Relaxed structures from a DFT study of these cases:
- Mg on In's site with added H near the interface of amorphous Al2O3 on bixbyite In2O3(001)
- Mg on In's site near the interface of amorphous Al2O3 on bixbyite In2O3(001)

They can include metastable forms and reference structures, such as a clean host or a free molecule. Learned potentials proposed many of the starting structures, and made any amorphous part.

A periodic cell (Al44In47MgO138, charge -1), relaxed in HSE06:
230
Lattice="10.1571 0 0 0 10.1571 0 0 0 26.5713" pbc="T T T"
O 6.434 3.992 0.176
O 1.935 4.484 0.247
O 3.866 9.488 0.36
In 2.67 7.78 0.962
In 7.863 2.689 1.132
In 0.085 4.945 1.099
In 0.206 9.843 1.087
In 7.614 7.761 1.159
In 5.283 0.575 1.261
In 2.708 2.794 1.251
In 5.354 5.44 1.28
O 9.306 1.246 2.104
O 1.195 6.434 2.14
O 6.311 9.096 2.136
O 4.186 4.048 2.243
O 4.005 6.798 2.331
O 1.712 9.175 2.417
O 8.732 4.137 2.484
O 6.796 6.348 2.53
O 9.076 8.67 2.477
O 3.657 1.346 2.557
O 6.49 1.732 2.634
O 1.361 3.64 2.682
In 7.822 0.13 3.346
In 2.652 5.247 3.335
In 9.976 2.677 3.704
In 0.483 7.763 3.664
In 5.523 7.77 3.688
In 4.911 2.687 3.784
In 2.663 0.16 4.012
In 7.791 5.229 4.078
O 1.351 1.705 4.84
O 6.443 3.685 4.834
O 9.105 6.814 4.801
O 4.004 8.729 4.761
O 8.747 1.28 4.873
O 3.66 4.14 4.915
O 1.728 6.369 4.878
O 6.789 9.191 4.858
O 6.32 6.442 5.238
O 1.254 9.117 5.211
O 4.098 1.336 5.282
O 9.205 4.04 5.257
In 0.157 5.593 6.239
In 2.672 7.78 6.237
In 7.759 7.783 6.233
In 5.229 9.974 6.23
In 0.16 0.502 6.252
In 2.686 2.709 6.252
In 7.781 2.707 6.255
In 5.224 4.906 6.269
O 6.345 1.368 7.184
O 1.269 4.054 7.193
O 4.093 6.443 7.204
O 9.185 9.121 7.184
O 8.731 6.357 7.543
O 3.644 9.213 7.546
O 1.719 1.292 7.593
O 9.127 1.734 7.64
O 6.807 4.136 7.568
O 1.334 6.821 7.644
O 6.408 8.762 7.625
O 4.035 3.669 7.675
In 7.761 0.179 8.419
In 2.669 5.238 8.465
In 0.494 2.739 8.803
In 5.582 2.719 8.8
In 4.864 7.8 8.77
In 9.945 7.762 8.796
In 2.676 0.173 9.124
In 7.813 5.24 9.132
O 6.417 6.828 9.83
O 6.798 1.302 9.942
O 4.019 1.739 9.933
O 9.122 3.677 9.884
O 1.329 8.763 9.882
O 8.729 9.227 9.933
O 1.699 4.141 9.98
O 3.642 6.395 9.958
O 6.37 4.077 10.308
O 9.204 6.431 10.333
O 4.077 9.156 10.322
O 1.256 1.359 10.352
In 5.198 0.543 11.326
In 2.659 2.72 11.329
In 7.816 2.752 11.296
Mg 0.131 4.898 11.292
In 5.25 5.618 11.278
In 2.654 7.799 11.301
In 7.753 7.774 11.269
In 0.12 10.006 11.303
O 4.147 4.044 12.158
O 6.3 9.144 12.211
O 1.222 6.418 12.317
O 9.181 1.37 12.38
O 6.431 1.823 12.63
O 8.788 4.144 12.629
O 6.793 6.379 12.598
O 9.097 8.775 12.631
O 1.377 3.65 12.743
O 4.023 6.877 12.679
O 1.677 9.2 12.652
O 3.629 1.315 12.84
In 2.7 5.261 13.347
In 7.681 0.134 13.413
In 4.92 2.75 13.832
In 0.397 7.721 13.755
In 10.012 2.771 13.869
In 5.519 7.752 13.903
In 7.892 5.306 14.115
In 2.561 0.068 14.26
O 3.839 4.287 14.795
O 8.922 6.98 14.854
O 6.977 8.963 14.866
O 4.163 9.058 14.977
O 1.054 1.407 15.065
O 6.717 3.579 15.075
O 8.668 1.11 15.203
O 5.79 1.265 15.211
O 6.139 6.168 15.244
O 2.115 6.272 15.242
O 9.337 4.146 15.343
O 1.098 8.883 15.424
Al 7.255 2.009 15.773
Al 7.99 8.061 15.924
Al 4.775 0.144 16.074
Al 10.127 0.171 16.065
Al 6.015 4.75 16.221
O 3.335 1.159 16.263
Al 3.048 4.942 16.259
O 1.606 3.866 16.42
Al 1.652 7.315 16.634
Al 1.905 2.08 16.699
Al 0.059 4.775 16.705
O 9.133 9.051 16.905
O 4.628 4.102 17.11
O 0.105 6.505 17.197
O 7.441 4.886 17.387
O 7.061 7.618 17.357
O 0.627 1.069 17.514
O 7.303 2.064 17.553
O 2.854 6.133 17.624
O 5.565 9.905 17.582
O 1.456 8.5 18.016
O 9.757 3.943 18.309
Al 9.856 8.13 18.336
Al 7.989 3.49 18.39
Al 7.579 6.328 18.389
O 2.447 2.764 18.466
Al 4.162 3.204 18.539
Al 5.852 8.308 18.566
Al 6.51 0.821 18.706
O 4.142 8.001 18.978
Al 0.756 0.699 19.248
Al 1.09 3.581 19.334
Al 2.591 8.709 19.338
O 5.011 1.824 19.381
Al 3.37 6.229 19.373
O 6.204 6.597 19.398
O 8.891 6.954 19.442
O 4.284 4.568 19.644
O 6.815 9.416 19.592
O 9.736 9.533 19.596
O 6.937 3.906 19.719
O 2.454 0.258 19.762
O 7.717 1.443 20.053
O 0.294 2.184 20.149
O 1.878 4.862 20.251
O 2.114 7.316 20.292
Al 5.939 5.31 20.584
Al 8.238 9.831 20.647
Al 3.923 1.02 20.767
Al 6.476 2.569 20.908
O 4.282 6.262 21.207
Al 8.56 6.782 21.241
Al 3.673 4.247 21.396
Al 9.241 2.26 21.531
O 3.091 2.479 21.506
Al 1.665 6.161 21.625
O 5.522 1.232 21.736
O 7.303 5.676 21.729
O 5.437 3.95 21.778
O 7.893 8.371 21.791
O 3.736 9.502 21.78
O 9.176 0.534 22.011
O 10.051 6.12 21.987
O 7.744 2.943 22.108
Al 3.983 7.72 22.187
O 0.132 3.388 22.475
O 2.483 4.675 22.68
Al 1.81 2.862 22.797
O 2.398 7.351 22.858
O 1.495 0.978 22.951
Al 6.936 4.245 23.078
Al 2.94 0.007 23.207
Al 6.939 8.31 23.334
Al 0.005 0.092 23.402
Al 9.965 4.956 23.385
Al 5.729 1.204 23.478
O 5.222 7.739 23.477
O 0.118 8.59 23.963
O 6.899 10.036 23.98
O 4.112 0.929 24.132
O 6.158 2.743 24.174
O 8.437 4.7 24.155
O 6.13 5.398 24.174
O 7.952 7.414 24.438
O 0.862 5.879 24.549
Al 1.763 7.708 24.54
O 1.628 3.161 24.578
O 2.507 9.356 24.658
O 9.488 1.066 24.782
Al 4.829 6.351 24.897
Al 2.316 4.864 25.141
Al 7.501 5.839 25.24
O 4.099 4.586 25.283
Al 7.925 0.36 25.38
Al 9.457 7.799 25.404
O 3.139 6.816 25.457
Al 0.464 2.266 25.581
Al 5.258 3.275 25.586
Al 3.226 0.482 25.758
O 6.025 6.72 26.292
O 0.886 8.088 26.331
O 8.618 9.165 26.321
O 4.21 2.012 26.441
O 1.587 1.183 26.53
O 6.943 1.169 26.53
O 8.792 6.361 26.538
O 9.573 3.227 26.566

A periodic cell (Al44In47MgO138, net moment 1 μB), relaxed in HSE06:
230
Lattice="10.1571 0 0 0 10.1571 0 0 0 26.5713" pbc="T T T"
O 6.441 3.997 0.173
O 1.944 4.491 0.263
O 3.869 9.492 0.362
In 2.675 7.786 0.961
In 7.867 2.693 1.127
In 0.085 4.951 1.098
In 0.209 9.847 1.084
In 7.614 7.764 1.156
In 5.288 0.579 1.257
In 2.71 2.793 1.253
In 5.356 5.441 1.277
O 9.308 1.249 2.107
O 1.195 6.438 2.143
O 6.313 9.1 2.136
O 4.19 4.051 2.245
O 4.006 6.801 2.332
O 1.713 9.178 2.419
O 8.734 4.138 2.485
O 6.796 6.351 2.53
O 9.075 8.674 2.478
O 3.66 1.347 2.558
O 6.493 1.736 2.634
O 1.365 3.639 2.688
In 7.822 0.133 3.339
In 2.651 5.251 3.327
In 9.974 2.68 3.696
In 0.481 7.767 3.657
In 5.52 7.772 3.677
In 4.911 2.688 3.777
In 2.661 0.162 4.005
In 7.789 5.231 4.069
O 1.345 1.706 4.841
O 6.439 3.688 4.837
O 9.104 6.816 4.8
O 4.003 8.732 4.763
O 8.743 1.281 4.876
O 3.657 4.144 4.915
O 1.727 6.37 4.879
O 6.787 9.195 4.86
O 6.316 6.444 5.236
O 1.251 9.12 5.213
O 4.093 1.341 5.284
O 9.2 4.042 5.259
In 0.154 0.505 6.239
In 2.679 2.714 6.235
In 7.775 2.709 6.244
In 0.154 5.598 6.225
In 2.67 7.784 6.225
In 7.754 7.782 6.217
In 5.224 9.972 6.216
In 5.219 4.909 6.254
O 6.336 1.368 7.183
O 1.262 4.06 7.193
O 4.092 6.445 7.205
O 9.181 9.124 7.183
O 8.726 6.363 7.543
O 3.642 9.213 7.55
O 1.708 1.3 7.596
O 9.114 1.737 7.644
O 6.795 4.133 7.575
O 1.333 6.826 7.644
O 6.406 8.757 7.626
O 4.021 3.672 7.672
In 7.753 0.171 8.394
In 2.668 5.245 8.444
In 0.484 2.745 8.778
In 5.557 2.711 8.774
In 4.862 7.799 8.758
In 9.946 7.781 8.773
In 2.669 0.175 9.108
In 7.8 5.251 9.115
O 6.772 1.276 9.929
O 4 1.741 9.938
O 9.117 3.686 9.889
O 6.41 6.828 9.85
O 1.324 8.777 9.886
O 8.724 9.25 9.942
O 1.691 4.155 9.973
O 3.638 6.395 9.958
O 6.359 4.064 10.31
O 9.207 6.454 10.316
O 4.074 9.156 10.323
O 1.232 1.373 10.357
In 7.792 2.701 11.21
Mg 0.18 4.963 11.196
In 5.178 0.535 11.319
In 2.622 2.724 11.318
In 5.234 5.604 11.266
In 2.663 7.807 11.291
In 7.758 7.784 11.26
In 0.117 10.02 11.296
O 4.087 4.047 12.152
O 6.29 9.129 12.229
O 1.232 6.436 12.307
O 9.166 1.461 12.41
O 8.724 4.367 12.509
O 6.426 1.837 12.609
O 6.851 6.307 12.585
O 9.089 8.824 12.637
O 1.239 3.675 12.72
O 4.048 6.869 12.679
O 1.674 9.205 12.653
O 3.607 1.321 12.841
In 2.679 5.269 13.349
In 7.655 0.15 13.426
In 0.393 7.737 13.748
In 4.906 2.743 13.826
In 5.512 7.755 13.918
In 10.075 2.664 13.967
In 7.862 5.353 14.22
In 2.584 0.037 14.265
O 3.798 4.247 14.78
O 8.92 7.017 14.864
O 6.979 8.962 14.876
O 4.176 9.048 14.986
O 1.094 1.355 15.098
O 6.722 3.58 15.081
O 8.695 1.129 15.207
O 5.81 1.246 15.179
O 2.107 6.249 15.237
O 9.357 4.162 15.26
O 6.091 6.148 15.25
O 1.104 8.862 15.43
Al 7.254 2.002 15.779
Al 8.003 8.093 15.952
Al 0.008 0.138 16.103
Al 4.798 0.137 16.08
O 3.366 1.155 16.272
Al 6.006 4.735 16.251
Al 3.033 4.912 16.257
O 1.587 3.827 16.392
Al 1.643 7.279 16.647
Al 1.939 2.06 16.745
Al 0.054 4.752 16.69
O 9.142 9.059 16.933
O 4.613 4.081 17.104
O 0.088 6.476 17.18
O 7.457 4.87 17.376
O 7.072 7.599 17.354
O 0.651 1.05 17.537
O 7.293 2.056 17.547
O 2.831 6.098 17.619
O 5.59 9.888 17.575
O 1.453 8.471 18.019
O 9.755 3.913 18.281
Al 7.989 3.465 18.403
Al 7.599 6.313 18.393
Al 9.86 8.13 18.37
O 2.449 2.77 18.462
Al 4.168 3.194 18.555
Al 5.857 8.287 18.573
Al 6.508 0.807 18.717
O 4.141 7.978 18.953
Al 0.761 0.696 19.28
Al 1.087 3.585 19.333
Al 2.603 8.702 19.336
O 5.007 1.806 19.375
Al 3.335 6.201 19.379
O 6.217 6.587 19.39
O 8.904 6.946 19.448
O 4.284 4.56 19.648
O 6.816 9.402 19.598
O 9.741 9.531 19.611
O 6.933 3.906 19.714
O 2.461 0.251 19.76
O 7.713 1.441 20.036
O 0.298 2.192 20.156
O 1.867 4.889 20.216
O 2.12 7.324 20.302
Al 5.945 5.317 20.592
Al 8.236 9.832 20.659
Al 3.936 1.012 20.777
Al 6.492 2.569 20.915
O 4.291 6.258 21.208
Al 8.57 6.783 21.256
Al 3.7 4.241 21.411
O 3.103 2.479 21.504
Al 9.265 2.267 21.558
Al 1.67 6.162 21.633
O 5.537 1.232 21.736
O 7.312 5.677 21.728
O 5.455 3.948 21.781
O 7.9 8.372 21.797
O 3.745 9.502 21.779
O 9.182 0.538 22.012
O 10.059 6.119 21.996
O 7.761 2.949 22.104
Al 3.991 7.717 22.191
O 0.148 3.392 22.489
O 2.487 4.676 22.657
Al 1.827 2.865 22.805
O 1.502 0.98 22.947
O 2.407 7.35 22.864
Al 6.948 4.245 23.086
Al 2.946 0.005 23.209
Al 6.944 8.311 23.342
Al 0.013 0.091 23.406
Al 9.976 4.959 23.398
Al 5.735 1.203 23.482
O 5.228 7.74 23.48
O 0.124 8.589 23.963
O 6.907 10.038 23.981
O 4.117 0.932 24.129
O 6.167 2.744 24.172
O 8.445 4.699 24.16
O 6.138 5.4 24.175
O 7.959 7.413 24.441
Al 1.77 7.711 24.545
O 1.645 3.168 24.584
O 0.875 5.879 24.555
O 2.511 9.359 24.661
O 9.496 1.07 24.782
Al 4.837 6.354 24.899
Al 2.326 4.873 25.163
Al 7.507 5.838 25.246
O 4.106 4.59 25.282
Al 7.932 0.365 25.381
Al 9.462 7.802 25.407
O 3.145 6.818 25.464
Al 0.472 2.27 25.581
Al 5.264 3.277 25.584
Al 3.231 0.486 25.759
O 6.032 6.723 26.294
O 0.891 8.091 26.333
O 8.624 9.169 26.323
O 4.215 2.016 26.441
O 1.592 1.186 26.533
O 6.948 1.173 26.529
O 8.798 6.363 26.542
O 9.581 3.231 26.567

A periodic cell (Al44In47MgO138, net moment 1 μB), relaxed in HSE06:
230
Lattice="10.1571 0 0 0 10.1571 0 0 0 26.5713" pbc="T T T"
O 6.435 3.997 0.176
O 1.939 4.496 0.258
O 3.864 9.496 0.363
In 2.671 7.788 0.958
In 7.863 2.696 1.127
In 0.081 4.956 1.091
In 0.205 9.848 1.08
In 2.706 2.798 1.248
In 7.608 7.767 1.151
In 5.283 0.583 1.255
In 5.351 5.443 1.275
O 9.306 1.252 2.105
O 1.19 6.439 2.144
O 6.308 9.103 2.133
O 4.184 4.056 2.249
O 4 6.803 2.332
O 1.708 9.181 2.42
O 8.732 4.142 2.486
O 6.791 6.355 2.528
O 9.07 8.677 2.475
O 3.656 1.352 2.56
O 6.488 1.74 2.635
O 1.363 3.642 2.686
In 7.819 0.137 3.332
In 2.645 5.253 3.326
In 9.973 2.684 3.692
In 0.476 7.771 3.654
In 5.514 7.777 3.672
In 4.907 2.692 3.777
In 2.657 0.168 4.005
In 7.786 5.237 4.067
O 1.346 1.718 4.849
O 6.435 3.696 4.833
O 9.101 6.82 4.797
O 3.999 8.738 4.76
O 8.742 1.287 4.87
O 3.648 4.147 4.924
O 1.721 6.37 4.882
O 6.783 9.204 4.853
O 6.309 6.452 5.234
O 1.248 9.125 5.212
O 4.09 1.349 5.288
O 9.204 4.048 5.261
In 0.153 0.515 6.235
In 7.776 2.714 6.234
In 0.152 5.599 6.229
In 2.666 7.784 6.221
In 7.749 7.795 6.207
In 5.225 9.982 6.211
In 2.68 2.719 6.251
In 5.207 4.918 6.251
O 6.34 1.378 7.178
O 1.26 4.066 7.233
O 4.081 6.449 7.207
O 9.176 9.136 7.172
O 8.721 6.375 7.529
O 3.637 9.217 7.54
O 1.705 1.306 7.604
O 9.116 1.746 7.64
O 6.789 4.144 7.559
O 1.328 6.828 7.65
O 6.404 8.772 7.619
O 4.017 3.683 7.696
In 7.755 0.189 8.398
In 2.654 5.246 8.469
In 4.857 7.808 8.743
In 0.475 2.739 8.799
In 5.591 2.727 8.773
In 9.935 7.798 8.755
In 2.672 0.17 9.101
In 7.782 5.266 9.089
O 6.402 6.84 9.823
O 6.808 1.315 9.938
O 4.036 1.732 9.904
O 9.106 3.718 9.86
O 1.323 8.773 9.88
O 8.726 9.252 9.928
O 3.632 6.396 9.958
O 1.664 4.16 10.057
O 6.374 4.08 10.315
O 9.181 6.478 10.294
O 4.079 9.164 10.313
O 1.259 1.377 10.368
Mg 0.057 5.013 11.156
In 7.744 7.794 11.249
In 5.217 0.544 11.298
In 2.71 2.715 11.26
In 7.836 2.757 11.275
In 5.256 5.624 11.257
In 2.661 7.809 11.277
In 0.122 10.002 11.297
O 4.099 4.072 12.15
O 6.298 9.145 12.21
O 1.228 6.343 12.326
O 9.164 1.362 12.381
O 6.431 1.844 12.615
O 8.952 4.139 12.62
O 6.826 6.349 12.578
O 9.102 8.768 12.623
O 4.058 6.912 12.658
O 1.679 9.165 12.65
O 3.6 1.338 12.82
O 1.457 3.502 12.968
In 7.671 0.124 13.409
In 2.781 5.356 13.377
In 4.913 2.735 13.836
In 0.396 7.706 13.752
In 5.545 7.752 13.913
In 9.889 2.663 13.985
In 7.915 5.296 14.101
In 2.563 0.05 14.258
O 3.787 4.228 14.786
O 8.927 6.968 14.847
O 7.003 8.952 14.866
O 4.174 9.051 14.961
O 1.047 1.372 15.075
O 6.712 3.566 15.06
O 8.66 1.125 15.198
O 5.784 1.241 15.192
O 6.13 6.138 15.216
O 2.156 6.277 15.246
O 9.303 4.137 15.364
O 1.103 8.864 15.42
Al 7.227 1.997 15.786
Al 8.007 8.046 15.934
Al 0.002 0.132 16.093
Al 4.769 0.13 16.078
O 3.328 1.145 16.242
Al 6.04 4.744 16.233
Al 3.042 4.913 16.274
O 1.585 3.85 16.408
Al 1.911 2.072 16.719
Al 0.042 4.756 16.727
Al 1.659 7.288 16.655
O 9.139 9.04 16.912
O 4.632 4.095 17.096
O 0.102 6.488 17.186
O 7.061 7.594 17.348
O 7.453 4.871 17.393
O 0.636 1.055 17.527
O 7.286 2.058 17.552
O 2.836 6.103 17.632
O 5.568 9.891 17.575
O 1.456 8.486 18.017
O 9.756 3.925 18.32
Al 7.988 3.467 18.41
Al 7.586 6.316 18.399
Al 9.86 8.125 18.358
O 2.454 2.77 18.454
Al 4.174 3.204 18.545
Al 5.851 8.291 18.569
Al 6.499 0.811 18.714
O 4.138 7.984 18.963
Al 0.757 0.694 19.268
Al 1.098 3.578 19.346
Al 2.597 8.704 19.342
O 5.004 1.812 19.372
Al 3.348 6.21 19.386
O 6.21 6.595 19.399
O 8.898 6.947 19.444
O 4.29 4.565 19.644
O 6.815 9.406 19.589
O 9.736 9.529 19.6
O 6.93 3.905 19.72
O 2.456 0.254 19.759
O 7.711 1.443 20.038
O 0.302 2.183 20.159
O 1.885 4.873 20.24
O 2.11 7.319 20.298
Al 5.939 5.315 20.593
Al 8.235 9.831 20.651
Al 3.927 1.017 20.772
Al 6.485 2.57 20.916
O 4.282 6.261 21.208
Al 8.565 6.782 21.251
Al 3.684 4.245 21.405
O 3.094 2.48 21.503
Al 9.258 2.264 21.552
Al 1.669 6.163 21.637
O 5.529 1.233 21.734
O 7.307 5.676 21.73
O 5.444 3.949 21.783
O 7.895 8.372 21.792
O 3.738 9.503 21.778
O 9.178 0.535 22.009
O 10.056 6.12 21.993
O 7.754 2.945 22.107
Al 3.988 7.72 22.192
O 0.143 3.393 22.484
O 2.487 4.676 22.675
Al 1.82 2.865 22.806
O 1.496 0.981 22.949
O 2.403 7.353 22.863
Al 6.942 4.245 23.085
Al 2.941 0.007 23.207
Al 6.941 8.312 23.337
Al 0.008 0.092 23.404
Al 9.97 4.959 23.394
Al 5.73 1.205 23.479
O 5.226 7.74 23.479
O 0.121 8.59 23.963
O 6.901 10.039 23.979
O 4.112 0.934 24.129
O 6.162 2.744 24.173
O 8.44 4.699 24.16
O 6.133 5.399 24.177
O 7.955 7.414 24.438
Al 1.766 7.713 24.544
O 1.636 3.167 24.585
O 0.868 5.883 24.554
O 2.507 9.36 24.661
O 9.49 1.07 24.781
Al 4.832 6.356 24.898
Al 2.32 4.872 25.153
Al 7.503 5.84 25.242
O 4.102 4.593 25.287
Al 7.926 0.365 25.379
Al 9.458 7.803 25.404
O 3.141 6.822 25.462
Al 0.465 2.27 25.581
Al 5.26 3.28 25.584
Al 3.225 0.488 25.757
O 6.028 6.726 26.294
O 0.886 8.093 26.333
O 8.619 9.169 26.32
O 4.21 2.018 26.441
O 1.586 1.188 26.533
O 6.945 1.173 26.53
O 8.794 6.365 26.54
O 9.576 3.233 26.567

A periodic cell (Al44In48O138), relaxed in r2SCAN:
230
Lattice="10.1571 0 0 0 10.1571 0 0 0 26.5713" pbc="T T T"
O 6.512 4.062 0.073
O 1.962 4.521 0.245
O 3.886 9.474 0.318
In 2.677 7.775 0.933
In 0.212 9.837 1.044
In 7.878 2.705 1.089
In 0.088 4.967 1.065
In 7.607 7.76 1.125
In 5.292 0.577 1.226
In 2.708 2.795 1.217
In 5.349 5.44 1.237
O 9.312 1.25 2.055
O 1.203 6.449 2.11
O 6.311 9.103 2.105
O 4.209 4.034 2.197
O 4.008 6.796 2.305
O 8.738 4.141 2.446
O 9.077 8.668 2.439
O 1.723 9.175 2.377
O 3.664 1.341 2.513
O 6.796 6.344 2.493
O 6.508 1.751 2.589
O 1.368 3.646 2.65
In 7.826 0.129 3.299
In 2.659 5.253 3.289
In 9.975 2.679 3.65
In 0.482 7.768 3.625
In 5.518 7.764 3.641
In 4.918 2.678 3.738
In 2.663 0.158 3.96
In 7.79 5.227 4.029
O 4.001 8.727 4.723
O 8.742 1.273 4.839
O 1.346 1.706 4.792
O 6.443 3.682 4.793
O 9.105 6.813 4.764
O 6.789 9.195 4.826
O 3.654 4.143 4.873
O 1.73 6.359 4.851
O 4.096 1.336 5.247
O 9.207 4.033 5.221
O 6.314 6.441 5.201
O 1.25 9.114 5.177
In 0.154 0.503 6.188
In 2.674 2.707 6.184
In 7.775 2.701 6.193
In 5.22 4.9 6.204
In 0.154 5.588 6.183
In 2.677 7.781 6.179
In 7.754 7.776 6.171
In 5.224 9.96 6.174
O 6.334 1.353 7.146
O 9.183 9.128 7.14
O 1.252 4.05 7.178
O 4.107 6.439 7.176
O 6.791 4.117 7.529
O 8.732 6.365 7.521
O 3.649 9.204 7.521
O 1.707 1.285 7.555
O 9.099 1.744 7.624
O 4.007 3.657 7.634
O 1.349 6.823 7.611
O 6.42 8.732 7.607
In 7.753 0.164 8.354
In 2.678 5.241 8.381
In 0.485 2.709 8.728
In 5.528 2.659 8.71
In 4.872 7.786 8.716
In 9.983 7.819 8.695
In 7.769 5.242 9.043
In 2.677 0.166 9.066
O 6.756 1.222 9.925
O 3.996 1.713 9.934
O 9.117 3.681 9.913
O 3.618 6.371 9.944
O 6.408 6.806 9.883
O 1.344 8.773 9.886
O 8.743 9.258 9.915
O 1.729 4.131 9.958
O 6.326 4.011 10.231
O 1.225 1.383 10.337
O 9.225 6.489 10.26
O 4.108 9.127 10.3
In 7.726 2.671 11.192
In 0.188 4.97 11.202
In 5.19 5.515 11.17
In 7.774 7.822 11.192
In 5.186 0.478 11.307
In 2.638 2.667 11.327
In 2.711 7.823 11.28
In 0.128 10.028 11.277
O 4.09 4.006 12.178
O 1.287 6.456 12.343
O 6.279 8.992 12.284
O 9.155 1.506 12.415
O 8.277 4.696 12.397
O 7.24 5.831 12.383
O 6.409 1.766 12.622
O 9.087 8.813 12.631
O 1.215 3.706 12.733
O 4.182 6.825 12.671
O 1.689 9.189 12.667
O 3.593 1.296 12.87
In 7.665 0.124 13.424
In 2.75 5.276 13.384
In 4.912 2.718 13.838
In 0.397 7.764 13.778
In 10.092 2.613 13.997
In 5.408 7.846 14.045
In 2.556 0.053 14.285
In 7.926 5.324 14.438
O 3.874 4.279 14.83
O 8.903 7.068 14.905
O 6.95 8.995 14.924
O 6.745 3.554 15.11
O 4.091 9.056 15.133
O 8.705 1.104 15.239
O 5.783 1.235 15.213
O 1.114 1.367 15.172
O 6.073 6.129 15.184
O 2.159 6.283 15.248
O 9.433 4.156 15.291
O 1.093 8.88 15.471
Al 7.248 1.961 15.802
Al 7.991 8.145 15.998
Al 0.002 0.146 16.16
Al 4.756 0.181 16.165
Al 5.947 4.715 16.229
Al 3.054 4.929 16.295
O 3.38 1.226 16.392
O 1.62 3.848 16.421
Al 0.1 4.762 16.741
Al 1.675 7.315 16.663
Al 1.926 2.083 16.817
O 9.13 9.072 16.996
O 4.602 4.085 17.147
O 0.123 6.488 17.192
O 7.442 4.872 17.34
O 7.029 7.584 17.343
O 0.622 1.073 17.588
O 7.3 2.043 17.561
O 2.85 6.125 17.641
O 5.598 9.886 17.607
O 1.461 8.5 18.035
O 9.752 3.926 18.304
Al 7.982 3.47 18.393
Al 7.575 6.304 18.387
Al 9.877 8.122 18.409
O 2.423 2.789 18.516
Al 4.151 3.183 18.583
Al 5.847 8.283 18.596
Al 6.52 0.797 18.742
O 4.134 8 18.986
Al 0.747 0.701 19.326
O 5.007 1.802 19.383
Al 1.068 3.595 19.391
Al 3.343 6.217 19.406
O 6.192 6.576 19.381
O 8.887 6.932 19.441
Al 2.596 8.721 19.369
O 6.826 9.38 19.615
O 6.921 3.908 19.697
O 4.267 4.558 19.667
O 9.75 9.515 19.655
O 2.453 0.273 19.777
O 7.709 1.431 20.041
O 0.282 2.197 20.193
O 1.852 4.896 20.258
O 2.093 7.327 20.303
Al 5.935 5.313 20.593
Al 8.231 9.826 20.686
Al 3.94 1.011 20.785
Al 6.494 2.565 20.912
O 4.291 6.269 21.21
Al 8.563 6.777 21.26
Al 3.7 4.241 21.435
O 3.107 2.482 21.511
Al 9.27 2.27 21.598
O 5.546 1.221 21.731
O 7.304 5.672 21.718
Al 1.655 6.171 21.651
O 5.454 3.941 21.779
O 7.9 8.362 21.805
O 3.742 9.496 21.764
O 9.164 0.539 22.031
O 10.045 6.113 22.002
O 7.763 2.96 22.091
Al 3.993 7.723 22.197
O 0.157 3.395 22.517
O 2.504 4.683 22.692
Al 1.838 2.858 22.82
O 1.493 0.972 22.918
O 2.399 7.361 22.857
Al 6.935 4.237 23.082
Al 2.933 10.152 23.194
Al 0.015 0.072 23.403
Al 9.947 4.957 23.411
Al 6.947 8.289 23.351
Al 5.737 1.183 23.479
O 5.22 7.751 23.485
O 0.106 8.564 23.934
O 6.911 10.022 23.97
O 4.112 0.92 24.106
O 6.165 2.737 24.143
O 6.118 5.403 24.143
O 8.422 4.662 24.164
O 7.951 7.357 24.427
O 0.857 5.871 24.549
Al 1.752 7.712 24.54
O 1.684 3.143 24.593
O 2.484 9.364 24.648
O 9.507 1.061 24.772
Al 4.833 6.366 24.881
Al 2.338 4.877 25.137
O 4.119 4.592 25.292
Al 7.475 5.775 25.274
Al 7.937 0.36 25.364
O 3.136 6.814 25.426
Al 9.445 7.763 25.382
Al 0.484 2.258 25.567
Al 5.28 3.28 25.562
Al 3.235 0.484 25.739
O 6.019 6.744 26.269
O 0.879 8.069 26.299
O 8.614 9.15 26.284
O 4.233 2.018 26.409
O 1.606 1.176 26.512
O 6.944 1.193 26.485
O 9.597 3.24 26.528
O 8.793 6.339 26.531
